Relaxed crystal structures

K3VO4 (P213), relaxed in r2SCAN+rVV10:
{"group": "P2_13", "cell": {"a": 8.194}, "sites": [["V", "4a", -0.0138, -0.0138, -0.0138], ["K", "4a", 0.2869, 0.2869, 0.2869], ["K", "4a", 0.5374, 0.5374, 0.5374], ["K", "4a", 0.7624, 0.7624, 0.7624], ["O", "4a", 0.1057, 0.1057, 0.1057], ["O", "12b", 0.0415, 0.0034, 0.7845]]}

K3VO4 (Pnma), relaxed in r2SCAN+rVV10:
{"group": "Pnma", "cell": {"a": 11.302, "b": 8.198, "c": 6.131}, "sites": [["K", "4c", 0.0651, 0.25, 0.1395], ["K", "8d", 0.1492, 0.0087, 0.7058], ["V", "4c", 0.3897, 0.25, 0.7853], ["O", "4c", 0.0129, 0.25, 0.55], ["O", "4c", 0.2655, 0.25, 0.9458], ["O", "8d", 0.1101, 0.5791, 0.1256]]}

KVO3 (C2/c), relaxed in r2SCAN+rVV10:
{"group": "C2/c", "cell": {"a": 13.508, "b": 7.921, "c": 11.144, "beta": 112.01}, "sites": [["K", "8f", 0.0899, 0.2323, 0.4963], ["K", "4c", 0.25, 0.25, 0], ["V", "8f", 0.1181, 0.462, 0.2391], ["V", "4e", 0, 0.8208, 0.25], ["O", "8f", 0.125, 0.4109, 0.0997], ["O", "8f", 0.2214, 0.3985, 0.3636], ["O", "8f", 0.1071, 0.6878, 0.247], ["O", "8f", 0.0438, 0.935, 0.3819], ["O", "4e", 0, 0.3694, 0.25]]}

K3V5O14 (P-1), relaxed in r2SCAN+rVV10:
{"group": "P-1", "cell": {"a": 8.734, "b": 11.464, "c": 9.915, "alpha": 59.32, "beta": 60.01, "gamma": 91.75}, "sites": [["K", "2i", 0.1351, 0.4036, 0.0602], ["K", "2i", 0.3927, 1.0151, 0.3159], ["K", "2i", 0.2738, 0.62, 0.4196], ["V", "2i", 0.2013, 0.0406, 0.9756], ["V", "2i", 0.979, 0.813, 0.4152], ["V", "2i", 0.6032, 0.7319, 0.4753], ["V", "2i", 0.8414, 0.0574, 0.2564], ["V", "2i", 0.9655, 0.7184, 0.1774], ["O", "2i", 0.9247, 0.906, 0.1855], ["O", "2i", 0.1046, 0.177, 0.0059], ["O", "2i", 0.2053, 0.8909, 0.9406], ["O", "2i", 0.2464, 0.9715, 0.1401], ["O", "2i", 0.5858, 0.8319, 0.2532], ["O", "2i", 0.731, 0.6994, 0.5859], ["O", "2i", 0.9384, 0.9758, 0.3916], ["O", "2i", 1.0371, 0.6974, 0.3263], ["O", "2i", 0.6128, 0.9055, 0.4464], ["O", "2i", 0.7129, 0.6338, 0.3768], ["O", "2i", 0.0627, 0.7624, 0.5404], ["O", "2i", 0.3879, 0.6168, 0.6566], ["O", "2i", 0.8012, 0.1844, 0.2784], ["O", "2i", 1.0051, 0.5923, 0.1496]]}

K3V5O14 (P-1), relaxed in r2SCAN+rVV10:
{"group": "P-1", "cell": {"a": 8.274, "b": 9.676, "c": 9.869, "alpha": 104.85, "beta": 68.07, "gamma": 114.99}, "sites": [["K", "2i", 0.7241, 0.3301, 0.0059], ["K", "2i", 0.2959, 1.063, 0.3615], ["K", "2i", 0.2408, 0.5265, 0.4169], ["V", "2i", 0.1692, 0.9807, 0.0284], ["V", "2i", 0.4429, 0.1665, 0.7789], ["V", "2i", 0.134, 0.2168, 0.7217], ["V", "2i", 0.1806, 0.3051, 1.035], ["V", "2i", 0.1145, 0.8804, 0.7153], ["O", "2i", 0.1294, 0.0804, 0.8952], ["O", "2i", 0.1526, 0.1593, 0.1595], ["O", "2i", 0.0971, 0.8053, 0.8927], ["O", "2i", 0.3999, 0.0453, 0.9418], ["O", "2i", 0.8709, 0.124, 0.8374], ["O", "2i", 0.386, 0.2518, 0.6696], ["O", "2i", 0.4156, 0.3166, 0.9386], ["O", "2i", 0.3634, 0.9711, 0.6795], ["O", "2i", 0.1493, 0.3604, 0.8853], ["O", "2i", 0.0942, 0.0144, 0.6302], ["O", "2i", 0.6663, 0.217, 0.7161], ["O", "2i", 0.1324, 0.3005, 0.6018], ["O", "2i", 0.1965, 0.4554, 0.1535], ["O", "2i", 0.0847, 0.7231, 0.6052]]}

K3V5O14 (P-1), relaxed in r2SCAN+rVV10:
{"group": "P-1", "cell": {"a": 7.62, "b": 9.369, "c": 9.972, "alpha": 88.84, "beta": 74.69, "gamma": 108.22}, "sites": [["K", "2i", 0.6615, 0.3356, 0.0688], ["K", "2i", 0.3063, 0.0854, 0.4136], ["K", "2i", 0.2241, 0.5193, 0.3403], ["V", "2i", 0.1746, 0.9424, 0.016], ["V", "2i", 0.4289, 0.1411, 0.7468], ["V", "2i", 0.1043, 0.2625, 0.7189], ["V", "2i", 0.2309, 0.2855, 0.9925], ["V", "2i", 0.039, 0.9124, 0.7407], ["O", "2i", 0.1157, 0.0847, 0.888], ["O", "2i", 0.2179, 0.1031, 0.117], ["O", "2i", 0.0406, 0.796, 0.902], ["O", "2i", 0.3909, 0.9773, 0.8956], ["O", "2i", 0.8534, 0.2014, 0.8644], ["O", "2i", 0.3519, 0.2651, 0.6485], ["O", "2i", 0.4562, 0.2698, 0.8799], ["O", "2i", 0.2933, 0.9714, 0.6694], ["O", "2i", 0.1854, 0.3825, 0.8596], ["O", "2i", 0.0164, 0.0801, 0.6553], ["O", "2i", 0.6456, 0.1722, 0.6527], ["O", "2i", 0.0852, 0.3861, 0.6146], ["O", "2i", 0.3087, 0.4124, 0.0902], ["O", "2i", 0.9504, 0.7834, 0.6499]]}

K3V5O14 (P-1), relaxed in r2SCAN:
{"group": "P-1", "cell": {"a": 8.048, "b": 9.222, "c": 10.091, "alpha": 87.75, "beta": 77.25, "gamma": 108.16}, "sites": [["K", "2i", 0.6456, 0.3287, 0.0723], ["K", "2i", 0.2779, 0.0697, 0.4279], ["K", "2i", 0.2142, 0.5343, 0.3295], ["V", "2i", 0.1546, 0.9298, 0.0255], ["V", "2i", 0.4047, 0.1287, 0.7607], ["V", "2i", 0.1126, 0.2674, 0.7186], ["V", "2i", 0.2307, 0.285, 0.9932], ["V", "2i", 0.0286, 0.9088, 0.7481], ["O", "2i", 0.1087, 0.0846, 0.8907], ["O", "2i", 0.2074, 0.0965, 0.12], ["O", "2i", 0.024, 0.7881, 0.9096], ["O", "2i", 0.3568, 0.964, 0.9117], ["O", "2i", 0.8724, 0.2168, 0.8561], ["O", "2i", 0.3387, 0.2591, 0.6577], ["O", "2i", 0.4371, 0.2604, 0.8891], ["O", "2i", 0.2654, 0.9609, 0.6848], ["O", "2i", 0.1937, 0.387, 0.8577], ["O", "2i", 0.0166, 0.0834, 0.6582], ["O", "2i", 0.606, 0.1507, 0.6749], ["O", "2i", 0.0977, 0.3938, 0.6115], ["O", "2i", 0.3112, 0.4131, 0.0886], ["O", "2i", 0.9408, 0.7802, 0.6569]]}

K3V5O14 (P-1), relaxed in r2SCAN+rVV10:
{"group": "P-1", "cell": {"a": 8.939, "b": 8.804, "c": 9.982, "alpha": 76.19, "beta": 67.68, "gamma": 108.77}, "sites": [["K", "2i", 0.2906, 0.7418, 0.5803], ["K", "2i", 0.5574, 0.257, 0.1153], ["K", "2i", 0.6787, 0.491, 0.6747], ["V", "2i", 0.1714, 0.9541, 0.9415], ["V", "2i", 1.0857, 0.8178, 0.2894], ["V", "2i", 0.7662, 0.9072, 0.3946], ["V", "2i", 0.1474, 0.202, 0.1273], ["V", "2i", 0.7719, 0.668, 0.2176], ["O", "2i", 0.958, 0.9406, 0.1495], ["O", "2i", 0.2887, 0.1794, 0.9245], ["O", "2i", 0.9604, 0.7389, 0.9997], ["O", "2i", 0.2229, 0.8466, 0.0725], ["O", "2i", 0.6952, 0.0331, 0.2366], ["O", "2i", 0.8947, 0.8169, 0.452], ["O", "2i", 0.2164, 1.0507, 0.2206], ["O", "2i", 0.9012, 0.6187, 0.3016], ["O", "2i", 0.9508, 0.1396, 0.3058], ["O", "2i", 0.633, 0.7103, 0.3792], ["O", "2i", 0.1737, 0.7262, 0.375], ["O", "2i", 0.6188, 0.9037, 0.5526], ["O", "2i", 0.293, 0.3916, 0.0969], ["O", "2i", 0.6294, 0.4781, 0.2456]]}

K3V5O14 (P-1), relaxed in r2SCAN+rVV10:
{"group": "P-1", "cell": {"a": 8.219, "b": 8.535, "c": 11.046, "alpha": 68.05, "beta": 79.5, "gamma": 107.57}, "sites": [["K", "2i", 0.2598, 0.7827, 0.576], ["K", "2i", 0.5618, 0.2599, 0.064], ["K", "2i", 0.6691, 0.5471, 0.6694], ["V", "2i", 0.1811, 0.9625, 0.9732], ["V", "2i", 0.1052, 0.789, 0.2864], ["V", "2i", 0.7611, 0.8657, 0.3365], ["V", "2i", 0.1284, 0.1899, 0.136], ["V", "2i", 0.8015, 0.639, 0.1772], ["O", "2i", 0.9706, 0.9274, 0.1329], ["O", "2i", 0.2799, 0.1952, 0.9618], ["O", "2i", 0.9879, 0.7359, 1.0003], ["O", "2i", 0.2549, 0.8475, 0.0983], ["O", "2i", 0.6858, 0.0007, 0.1795], ["O", "2i", 0.9118, 0.7735, 0.4099], ["O", "2i", 0.222, 0.0338, 0.2338], ["O", "2i", 0.9467, 0.5893, 0.271], ["O", "2i", 0.9338, 0.1091, 0.277], ["O", "2i", 0.6589, 0.6666, 0.3106], ["O", "2i", 0.2099, 0.6925, 0.3787], ["O", "2i", 0.6135, 0.8411, 0.4686], ["O", "2i", 0.2653, 0.3849, 0.1189], ["O", "2i", 0.6656, 0.4386, 0.2026]]}

Na3V5O14 (P-1), relaxed in r2SCAN+rVV10:
{"group": "P-1", "cell": {"a": 7.854, "b": 7.806, "c": 10.376, "alpha": 71.5, "beta": 78.91, "gamma": 109.2}, "sites": [["Na", "2i", 0.2738, 0.7735, 0.5825], ["Na", "2i", 0.5461, 0.243, 0.0594], ["Na", "2i", 0.6747, 0.5447, 0.6575], ["V", "2i", 0.1904, 0.9611, 0.9686], ["V", "2i", 0.1123, 0.7912, 0.2961], ["V", "2i", 0.7491, 0.8664, 0.3499], ["V", "2i", 0.1347, 0.2186, 0.1456], ["V", "2i", 0.7915, 0.6152, 0.1781], ["O", "2i", 0.965, 0.928, 0.1396], ["O", "2i", 0.293, 0.2166, 0.9643], ["O", "2i", 0.9903, 0.7146, -0.0051], ["O", "2i", 0.2697, 0.8504, 0.0996], ["O", "2i", 0.6637, 0.0028, 0.1881], ["O", "2i", 0.9059, 0.7742, 0.4265], ["O", "2i", 0.234, 0.0579, 0.2439], ["O", "2i", 0.9445, 0.5715, 0.2768], ["O", "2i", 0.928, 0.1326, 0.2924], ["O", "2i", 0.6371, 0.6455, 0.3202], ["O", "2i", 0.2231, 0.6943, 0.3909], ["O", "2i", 0.5941, 0.8467, 0.4871], ["O", "2i", 0.2769, 0.4344, 0.13], ["O", "2i", 0.6541, 0.3954, 0.1998]]}
